Relaxed crystal structures

Cs4Au3F (I-4m2), relaxed in r2SCAN+rVV10:
{"group": "I-4m2", "cell": {"a": 4.219, "c": 32.456}, "sites": [["Cs", "4e", 0, 0, 0.436], ["Cs", "4e", 0, 0, 0.3071], ["Au", "2a", 0, 0, 0], ["Au", "4e", 0, 0, 0.1271], ["F", "2c", 0, 0.5, 0.25]]}

CsTlF3 (I4/m), relaxed in r2SCAN+rVV10:
{"group": "I4/m", "cell": {"a": 6.633, "c": 9.635}, "sites": [["Cs", "4d", 0, 0.5, 0.25], ["Tl", "2a", 0, 0, 0], ["Tl", "2b", 0, 0, 0.5], ["F", "4e", 0, 0, 0.2262], ["F", "8h", 0.2774, 0.1731, 0]]}
